Relaxed structures from a DFT study of the aqueous equilibrium [RuF5(H2O)]²⁻ + F⁻ ⇌ [RuF6]³⁻ + H2O

They can include metastable forms and fragments. Learned potentials proposed many of the starting structures.

A dissolved species (6 F and 1 Ru atoms, charge -3, doublet), relaxed in B3LYP-D4 in a continuum of water:
7
pbc="F F F"
Ru 0 0 0
F 0.788 -1.691 0.804
F -0.075 0.846 1.848
F -1.874 -0.744 0.26
F -0.788 1.691 -0.804
F 1.874 0.745 -0.26
F 0.075 -0.846 -1.848

A dissolved species (6 F and 1 Ru atoms, charge -3, quartet), relaxed in B3LYP-D4 in a continuum of water:
7
pbc="F F F"
Ru -0.001 0 0
F -2.305 0.058 -0.56
F 0.459 -0.352 -1.867
F 2.307 -0.059 0.56
F 0.132 1.986 -0.34
F -0.133 -1.986 0.34
F -0.459 0.352 1.867

A dissolved species (6 F and 1 Ru atoms, charge -3, quartet), relaxed in B3LYP-D4 in a continuum of water:
7
pbc="F F F"
Ru 0 0 0
F -0.529 -0.74 -2.191
F -1.16 1.59 -0.266
F 1.601 0.934 -0.714
F 0.529 0.74 2.19
F 1.16 -1.59 0.266
F -1.602 -0.934 0.715

A dissolved species (6 F and 1 Ru atoms, charge -3, quartet), relaxed in B3LYP-D4 in a continuum of water:
7
pbc="F F F"
Ru 0 0 0
F -0.349 1.878 0.656
F 0.349 -1.878 -0.656
F 1.964 0.217 0.426
F -0.365 -0.796 2.087
F -1.964 -0.216 -0.425
F 0.365 0.795 -2.087

A dissolved species with 12 outer waters (6 F, 24 H, 12 O and 1 Ru atoms, charge -3, doublet), relaxed in B3LYP-D4 in a continuum of water:
43
pbc="F F F"
Ru -0.366 -0.428 0.319
F -0.215 -2.453 0.307
F -0.758 -0.411 2.278
F -2.359 -0.609 -0.052
F -0.528 1.602 0.31
F 1.626 -0.26 0.703
F 0.034 -0.426 -1.638
O 2.207 -3.684 0.447
H 1.332 -3.267 0.286
H 2.534 -3.176 1.221
O 2.709 -1.854 2.56
H 2.362 -1.209 1.9
H 1.919 -2.054 3.114
O -0.83 -4.222 2.199
H -0.206 -4.946 2.04
H -0.655 -3.579 1.469
O 0.272 -2.256 3.882
H -0.084 -3.057 3.44
H -0.118 -1.524 3.344
O -2.454 3.27 -0.44
H -2.03 3.804 -1.129
H -1.745 2.654 -0.134
O 5.353 2.075 0.129
H 5.994 2.144 -0.594
H 4.521 1.752 -0.305
O -1.51 0.859 -3.365
H -0.918 0.371 -2.741
H -2.35 0.952 -2.855
O -3.688 1.072 -1.634
H -3.391 1.932 -1.258
H -3.258 0.413 -1.039
O 3.055 1.174 -1.037
H 2.565 0.596 -0.407
H 2.429 1.923 -1.185
O 1.119 3.137 -1.162
H 0.526 2.59 -0.598
H 0.628 3.228 -2.012
O -0.344 3.3 -3.517
H -0.819 2.425 -3.481
H -1.041 3.968 -3.441
O -3.695 -2.239 1.582
H -4.618 -1.957 1.513
H -3.205 -1.629 0.98

A dissolved species with 12 outer waters (6 F, 24 H, 12 O and 1 Ru atoms, charge -3, doublet), relaxed in B3LYP-D4 in a continuum of water:
43
pbc="F F F"
Ru 0.217 -0.013 -0.048
F 0.984 -1.756 0.606
F 0 0.595 1.879
F -1.624 -0.858 -0.049
F -0.588 1.721 -0.701
F 2.062 0.8 -0.061
F 0.466 -0.605 -1.968
O 2.545 -1.97 -2.869
H 1.746 -1.481 -2.552
H 2.622 -1.741 -3.807
O 0.25 4.115 0.301
H -0.12 3.965 1.196
H 0.002 3.285 -0.165
O 0.261 -4.015 -0.705
H 0.551 -3.203 -0.234
H -0.644 -3.791 -1.007
O -0.886 2.991 2.609
H -0.898 3.065 3.574
H -0.519 2.095 2.405
O 2.841 3.202 0.865
H 1.992 3.666 0.692
H 2.634 2.287 0.574
O -2.04 -0.354 3.424
H -1.248 -0.071 2.918
H -2.766 -0.21 2.779
O 3.61 -2.265 1.027
H 2.644 -2.104 0.953
H 3.97 -1.709 0.301
O -3.768 0.113 1.224
H -3.044 -0.326 0.722
H -3.576 1.066 1.06
O -2.267 -2.978 -1.467
H -2.089 -2.19 -0.894
H -3.109 -3.344 -1.157
O -1.513 -1.327 -3.646
H -0.785 -0.991 -3.078
H -1.948 -1.979 -3.061
O 4.154 -0.508 -1.119
H 3.709 -1.044 -1.814
H 3.419 0.035 -0.753
O -2.816 2.649 0.6
H -2.098 2.297 0.028
H -2.33 2.884 1.418
